Relaxed structures from a DFT study of gaseous Ti(O)H2; name: dihydridooxotitanium

They can include metastable forms and fragments. An ion may have rearranged or come apart. Learned potentials proposed many of the starting structures.

The neutral form of Ti(O)H2 (2 H, 1 O and 1 Ti atoms, singlet), relaxed in ωB97X-D3(BJ):
4
pbc="F F F"
Ti -0.12 -0.004 0.34
O 0.377 -1.457 -0.035
H -1.483 0.389 -0.637
H 1.226 1.072 0.332

The cation of Ti(O)H2 (2 H, 1 O and 1 Ti atoms, charge +1, doublet), relaxed in ωB97X-D3(BJ):
4
pbc="F F F"
Ti -0.841 0.294 0.565
O 0.824 0.055 0.264
H -1.697 -0.211 -0.774
H 1.714 -0.138 -0.056

The anion of Ti(O)H2 (2 H, 1 O and 1 Ti atoms, charge -1, doublet), relaxed in ωB97X-D3(BJ):
4
pbc="F F F"
Ti 0.006 -0.03 0.003
O 0.333 -1.631 0.216
H -1.672 0.45 -0.659
H 1.333 1.211 0.44
